Relaxed structures from a DFT study of interstitial O near the interface of amorphous HfO2 on amorphous InGaZnO4

They can include metastable forms and reference structures, such as a clean host or a free molecule. Learned potentials proposed many of the starting structures, and made any amorphous part.

A periodic cell (Ga40Hf80In40O321Zn40, charge +1, net moment 1 μB), relaxed in HSE06:
521
Lattice="11 11 0 -11 11 0 0 0 26.3517" pbc="T T T"
O 7.932 12.027 0.036
O -4.931 8.39 0.115
O 6.086 8.387 0.07
O -3.083 12.055 0.06
In -9.273 9.307 0.254
In 1.724 9.285 0.285
O 4.387 5.716 0.434
O -5.793 11.073 0.484
O 5.18 11.089 0.497
O 4.371 16.729 0.452
Ga 0.852 4.315 0.731
O -7.556 8.277 0.681
O 3.456 8.266 0.678
Ga 0.85 15.314 0.738
In -1.421 2.097 0.918
O -0.634 5.57 0.887
In -1.423 13.105 0.94
O -0.624 16.59 0.87
Zn -5.755 13.014 1.032
Zn 5.223 13.024 1.04
O 0.192 7.945 1.145
O 0.196 18.963 1.116
O -3.342 9.781 1.523
O 7.668 9.761 1.487
Zn -4.031 7.448 1.595
Zn 6.987 7.48 1.581
O -3.814 5.385 1.691
O -3.807 16.404 1.673
In -6.144 9.558 1.831
In 4.847 9.561 1.825
In -1.303 9.525 1.886
O -10.243 10.284 1.855
O 0.743 10.275 1.874
In -9.104 12.025 1.933
In 1.883 12.02 1.938
In -1.29 20.544 1.869
O 0.764 2.825 1.999
O 1.845 5.365 1.969
Zn 7.276 11.577 2.031
O 0.756 13.823 2.007
O 1.835 16.36 1.983
Zn -3.719 11.589 2.076
Ga -2.004 5.484 2.242
In 3.644 6.596 2.211
O -7.347 13.138 2.215
O 3.639 13.14 2.227
Ga -2 16.498 2.225
In 3.63 17.601 2.225
O -2.222 7.429 2.305
O -2.208 18.441 2.297
O -4.374 13.407 2.393
O 6.628 13.397 2.384
Ga 0.657 6.752 2.487
Ga 0.647 17.763 2.461
O 9.276 11.817 2.634
O -1.762 14.655 2.644
O -1.761 3.636 2.652
O -1.734 11.846 2.673
O -5.64 7.738 2.78
O 5.37 7.744 2.761
O -7.786 10.428 2.831
O 3.207 10.427 2.833
Zn 2.954 3.767 2.902
Zn 2.946 14.768 2.924
Zn -4.793 15.211 2.929
Zn 6.192 15.197 2.947
O 1.989 7.819 3.119
O 1.98 18.817 3.117
O -5.14 10.835 3.407
O 5.863 10.835 3.381
O 4.501 4.894 3.452
O 4.491 15.893 3.472
O -0.54 5.911 3.637
Ga -9.366 9.608 3.577
Ga 1.632 9.607 3.584
O -0.539 16.921 3.625
Zn -6.757 11.914 3.722
Zn 4.241 11.909 3.723
In 0.108 3.837 3.799
In 0.104 14.85 3.804
O -0.703 9.283 3.937
Zn 8.136 13.442 3.857
Zn -2.845 13.452 3.87
O -0.683 20.288 3.921
O -9.771 11.609 4.091
O 1.219 11.605 4.103
O -3.339 6.001 4.537
In -1.889 7.598 4.524
O -3.336 17.005 4.521
In -1.878 18.602 4.509
O 1.997 4.035 4.578
In -0.808 11.366 4.603
In 10.2 11.373 4.584
O 1.988 15.032 4.601
In 5.806 7.217 4.737
In -5.202 7.208 4.752
Ga 6.854 10.399 4.837
O 3.7 6.87 4.93
Ga -4.157 10.39 4.868
O 3.692 17.871 4.949
O -3.711 8.66 4.99
O 7.302 8.669 4.966
O -4.233 14.307 5.024
O 6.753 14.314 5.016
O -0.777 2.63 5.197
O -2.827 11.69 5.241
O 8.177 11.707 5.21
O -0.792 13.64 5.198
O -8.935 9.444 5.429
O 2.062 9.441 5.432
O -7.257 12.702 5.395
O 3.737 12.696 5.397
In 3.64 4.873 5.527
In 3.626 15.876 5.552
Ga -3.751 4.836 5.901
Ga -3.743 15.842 5.888
Ga -7.987 8.047 6.14
Ga 3.019 8.041 6.125
In -8.98 11.63 6.087
In 2.017 11.625 6.094
Zn -5.576 13.183 6.066
Zn 5.416 13.188 6.066
O -5.366 5.648 6.312
O 5.642 5.653 6.293
O -5.022 11.107 6.341
O 5.98 11.121 6.299
O -1.075 18.507 6.447
O -1.075 7.506 6.46
O -0.037 10.74 6.492
O -0.035 21.748 6.471
O -6.249 8.516 6.732
O 4.762 8.517 6.697
Zn 0.399 8.791 6.767
Zn 0.392 19.797 6.75
Ga -0.362 3.053 6.943
Ga -0.366 14.055 6.947
Ga -3.276 12.003 7.099
Ga 7.722 12.006 7.077
O 0.063 4.769 7.419
O -2.684 4.922 7.403
O 1.832 7.431 7.365
O 0.069 15.77 7.427
O -2.676 15.923 7.39
O 1.821 18.433 7.372
O 3.299 4.514 7.533
Ga -6.13 10.184 7.493
Ga 4.883 10.187 7.455
O 1.001 1.927 7.598
Ga -1.239 6.102 7.584
O 1.001 12.928 7.599
O 3.295 15.519 7.565
Ga -1.233 17.104 7.575
Zn -5.449 7.004 7.729
Zn 5.56 7.008 7.708
O -7.874 10.742 7.709
O 3.136 10.727 7.705
O -4.538 13.284 7.695
O 6.467 13.286 7.685
O -1.817 2.192 7.757
O -1.815 13.188 7.766
O 8.444 10.606 8.026
Zn 1.743 5.611 8.055
O -2.56 10.611 8.067
Zn 1.74 16.621 8.085
In -0.61 11.382 8.41
In 10.382 11.383 8.39
O -3.833 7.341 8.703
O 7.165 7.338 8.696
O 0.619 9.546 8.837
O 0.596 20.55 8.812
In -3.209 3.483 8.917
In -3.213 14.498 8.913
O 5.754 10.467 9.009
O -5.27 10.472 9.063
Zn 2.014 2.282 9.173
Ga 4.197 4.579 9.222
O 4.468 6.487 9.204
Zn 2.02 13.296 9.169
O 4.484 17.478 9.248
O -0.771 6.681 9.325
In -3.462 9.247 9.29
In 7.526 9.255 9.264
Ga -8.643 10.043 9.267
Ga 2.391 10.044 9.278
Ga 4.2 15.572 9.253
O -0.771 17.686 9.317
Zn -5.539 12.448 9.477
Zn 5.467 12.396 9.493
O -7.092 13.747 9.585
O 3.927 13.728 9.591
O -7.384 8.958 10.03
O -4.916 15.539 9.973
O 6.094 15.542 9.998
Ga -0.12 19.35 10.037
O 2.375 5.423 10.062
Ga -0.105 8.341 10.052
O 3.621 8.968 10.103
O 2.384 16.438 10.096
O -0.891 0.92 10.33
O -8.858 11.513 10.293
O 2.143 11.522 10.282
O -3.846 13.009 10.268
O 7.144 13.004 10.273
O -0.898 11.91 10.352
In -4.709 6.663 10.545
In 6.279 6.657 10.533
Ga 3.128 7.166 10.502
Ga 3.131 18.183 10.528
O -2.038 4.006 10.64
O -1.725 9.031 10.588
O -2.017 15.002 10.607
O -1.741 20.04 10.56
Ga -1.417 5.731 10.785
Ga -1.418 16.732 10.775
O 1.322 2.809 10.942
O 1.328 13.811 10.937
O 1.367 18.942 11.05
O 1.372 7.896 11.065
O -4.557 8.816 11.091
O 6.471 8.807 11.089
Ga -6.11 9.907 11.123
Ga 4.902 9.835 11.248
O -6.021 11.74 11.323
O 4.973 11.671 11.336
In -2.647 11.765 11.344
In 8.378 11.788 11.341
Zn 0.626 0.648 11.549
Zn 0.636 11.617 11.539
Ga 1.657 4.476 11.576
O -2.86 6.493 11.612
In -7.669 12.921 11.627
In 3.346 12.899 11.613
Ga 1.667 15.467 11.603
O -2.871 17.475 11.602
Zn -4.225 14.419 11.674
Zn 6.806 14.469 11.661
O 4.496 6.768 11.798
O -0.022 5.288 11.908
O -6.489 6.791 11.858
O -0.027 16.277 11.89
O 3.377 3.996 12.236
O 3.415 14.978 12.208
In -1.126 3.347 12.54
In -2.421 8.491 12.526
In -1.122 14.299 12.47
In -2.466 19.501 12.482
O 0.314 9.963 12.576
O 0.243 20.985 12.557
O -6.761 9.517 12.83
Ga 4.401 5.326 12.873
O -2.999 10.54 12.916
O 7.989 10.567 12.908
O -3.075 13.238 12.866
O 7.922 13.278 12.86
Ga 4.417 16.299 12.882
Ga 1.02 19.375 12.937
Ga 1.067 8.345 12.962
O 4.325 9.463 12.977
O -0.325 1.56 13.104
O -0.294 12.54 13.092
O -4.859 15.588 13.123
O 6.16 15.609 13.15
O 2.549 12.083 13.343
O -0.646 18.537 13.341
O -0.617 7.546 13.388
O -8.484 12.116 13.353
O 1.992 17.765 13.419
O 2.032 6.773 13.484
Zn -5.452 8.397 13.539
O 1.013 14.929 13.609
O 0.976 3.937 13.651
Zn -3.306 5.883 13.697
Zn -3.296 16.841 13.665
Zn 5.638 8.473 13.85
O -3.769 7.71 13.858
O 7.286 7.68 13.881
Zn -0.769 10.727 13.918
Zn 10.186 10.751 13.917
O -1.734 4.741 13.998
O -1.707 15.683 13.953
Hf 0.21 16.804 14.107
Hf 0.247 5.812 14.161
Zn -7.761 10.447 14.163
Zn 3.238 10.439 14.212
Hf 1.247 2.13 14.537
Hf -3.709 11.965 14.521
Hf 7.282 12.058 14.487
Hf 1.273 13.123 14.495
O 4.296 5.609 14.701
O 4.249 16.569 14.717
O 1.848 19.931 14.734
O 1.904 8.916 14.806
O -5.501 13.193 14.794
O 5.482 13.237 14.795
Hf 3.002 18.236 15.235
Hf 3.079 7.248 15.348
O -2.168 10.827 15.287
O 8.784 10.896 15.284
Hf -5.397 15.152 15.29
Hf 5.604 15.192 15.313
O -6.266 8.295 15.358
O -10.5 11.347 15.53
O 0.537 11.321 15.508
O 4.803 8.373 15.633
O -0.391 2.75 15.697
O -4.99 10.872 15.735
O 6.023 10.925 15.69
O -2.851 13.298 15.748
O -0.341 13.695 15.678
O 1.687 5.823 15.816
O 8.097 13.379 15.753
O -3.75 16.098 15.839
O 1.657 16.787 15.761
O -3.828 5.235 15.913
O 2.616 13.645 15.916
O -0.802 16.971 15.907
O 2.56 2.646 15.971
O -0.781 5.984 15.95
Hf -1.819 4.233 16.122
O -7.768 10.889 16.079
O 3.238 10.925 16.115
Hf -1.757 15.158 16.056
Hf -1.215 12.073 16.518
Hf 9.745 12.128 16.52
Hf -6.442 12.362 16.517
Hf 4.493 12.432 16.499
Hf -9.663 9.809 16.7
Hf 1.325 9.811 16.728
Hf -5.102 9.06 16.815
O 7.514 7.952 16.919
O -3.386 8.104 16.909
Hf 6.084 9.361 16.947
O -6.056 14.541 17.012
O 4.916 14.617 17.041
O -0.135 8.252 17.145
O 2.45 18.894 17.134
O -0.162 19.251 17.099
O 4.917 6.37 17.198
O 2.463 7.921 17.235
Hf 0.632 6.388 17.448
Hf 0.641 17.401 17.404
O 0.116 15.248 17.508
O 0.071 4.237 17.581
Hf 1.94 3.352 17.747
Hf 1.988 14.42 17.678
O -0.513 10.61 17.793
O 10.38 10.608 17.767
O -2.469 4.636 17.944
O -5.787 7.376 17.867
O -2.377 15.594 17.896
Hf -3.834 16.989 17.886
Hf -4.014 6.153 17.975
O 5.813 12.308 18.049
O 5.106 7.251 18.141
Hf -1.875 8.789 18.136
O -5.133 12.325 18.067
Hf -1.911 19.747 18.09
O -1.699 1.938 18.316
O 7.657 10.206 18.267
O -1.631 12.956 18.286
O -8.799 10.244 18.403
O 2.2 10.296 18.432
O -7.548 13.089 18.389
O 3.438 13.109 18.364
O -3.013 10.42 18.538
O 2.195 5.231 18.636
O -5.884 9.835 18.578
O 5.056 9.761 18.643
O 2.247 16.237 18.595
O 0.987 2.018 18.857
O 1.023 13.188 18.904
Hf -7.403 8.412 19.003
Hf 3.381 8.567 19.116
Hf -5.702 14.085 19.112
Hf 5.272 14.1 19.129
O -4.885 15.919 19.096
O -2.683 18.133 19.144
O -2.767 7.19 19.186
Hf -0.927 14.689 19.235
O 6.026 15.966 19.164
Hf -1.04 3.708 19.251
O -0.381 6.061 19.316
O -0.321 17.019 19.286
Hf -1.306 11.404 19.66
Hf 9.869 11.406 19.655
O 1.668 18.771 19.692
O 1.564 7.822 19.776
Hf -4.654 11.188 19.787
Hf 6.317 11.191 19.777
Hf -8.393 11.753 19.769
Hf 2.539 11.842 19.78
O -0.964 20.132 19.88
O -1.005 9.095 19.976
O -4.111 13.37 20.198
O 6.865 13.366 20.202
Hf 1.38 5.818 20.425
O 4.571 12.221 20.44
O -2.264 15.64 20.442
Hf 1.438 16.802 20.396
O -2.298 4.659 20.506
O -6.388 12.216 20.454
O -6.763 7.386 20.608
O -7.91 9.838 20.622
O 4.177 7.496 20.672
O 2.988 9.921 20.692
O 8.186 11.012 20.732
O -10.361 11.155 20.693
O 0.541 11.198 20.677
O -1.248 13.18 20.747
O -1.208 2.148 20.767
O 0.475 4.054 20.756
O 4.311 14.841 20.804
O -6.654 14.871 20.783
O 0.482 15.072 20.814
Hf -1.743 6.556 20.916
O -2.857 11.111 20.947
Hf -1.705 17.514 20.89
Hf 0.814 20.087 21.043
Hf 0.72 9.158 21.148
O -8.646 13.033 21.416
O -4.98 9.837 21.477
O 6.025 9.883 21.478
O 2.31 13.021 21.473
Hf -3.463 3.516 21.712
Hf -3.411 14.517 21.685
O 0.15 18.03 21.719
Hf 4.566 5.706 21.769
O 0.107 7.008 21.785
Hf 4.576 16.686 21.765
O -2.992 18.757 21.817
Hf 0.457 2.26 21.883
O -3.024 7.771 21.873
Hf 0.398 13.242 21.904
O 2.476 5.878 22.088
O -4.485 16.244 22.099
O 2.493 16.88 22.088
O -4.492 5.231 22.152
Hf -6.799 9.225 22.297
Hf 4.186 9.221 22.309
Hf 7.973 9.706 22.327
Hf -6.809 13.316 22.327
Hf -3.064 9.715 22.401
Hf 4.16 13.299 22.355
O -0.871 20.532 22.543
O 2.082 8.661 22.649
O -0.882 9.519 22.614
O 2.099 19.663 22.606
O -2.082 16.511 22.81
O -2.09 5.545 22.853
O -6.936 11.204 22.866
O 4.066 11.203 22.881
O 6.182 13.433 22.914
O -4.792 13.46 22.906
O -5.933 7.365 23.111
O 5.086 7.368 23.111
O -2.266 2.849 23.214
O 4.142 4.272 23.249
O -2.228 13.829 23.21
O 4.13 15.253 23.27
O 0.639 0.809 23.459
Hf 1.495 6.962 23.519
O 0.609 11.796 23.485
Hf -3.743 17.687 23.516
Hf 1.515 17.97 23.504
O 0.421 3.379 23.552
Hf -3.754 6.69 23.557
O 0.428 14.369 23.573
O 7.298 8.727 24.047
O -2.47 11.073 24.023
O 8.532 11.084 23.951
O -3.744 8.727 24.113
Hf -1.311 4.371 24.34
O -7.711 13.098 24.314
O 3.276 13.076 24.342
Hf -1.304 15.373 24.336
Hf -0.588 10.399 24.426
Hf -0.578 21.403 24.354
O 3.99 9.247 24.518
O -7.019 9.26 24.524
Hf -3.624 12.954 24.545
O 0.06 5.995 24.62
O -4.861 11.306 24.587
O 6.138 11.291 24.601
Hf 7.366 12.942 24.551
O 0.066 17.006 24.579
O 2.944 6.34 24.727
O 2.939 17.354 24.735
O -5.121 5.815 24.877
O 0.613 8.598 24.934
Hf -6.856 11.235 24.902
Hf 4.139 11.22 24.92
O -5.102 16.813 24.852
O 0.629 19.609 24.895
Hf 1.217 2.032 25.018
Hf 1.213 13.034 25.028
Hf 3.986 4.329 25.226
O -2.526 6.339 25.244
Hf 3.987 15.341 25.243
O -2.502 17.346 25.195
Hf -6.415 7.413 25.347
Hf 4.595 7.396 25.334
O -2.788 3.585 25.547
O -2.798 14.607 25.522
Hf -3.717 10.008 25.796
Hf 7.308 9.982 25.751
O -5.465 14.085 25.793
O 5.534 14.09 25.801
O -0.184 0.76 25.91
O -0.275 3.294 25.946
Hf -0.873 7.242 25.895
O -1.699 9.224 25.91
Hf -0.858 18.256 25.858
O -1.683 20.229 25.855
O 2.242 3.671 26.024
O -0.185 11.768 25.954
O -0.286 14.3 25.956
O 2.24 14.673 26.033
O 2.384 11.337 26.145
O -8.606 11.366 26.133
Zn -4.167 4.774 26.245
Zn -4.178 15.78 26.236
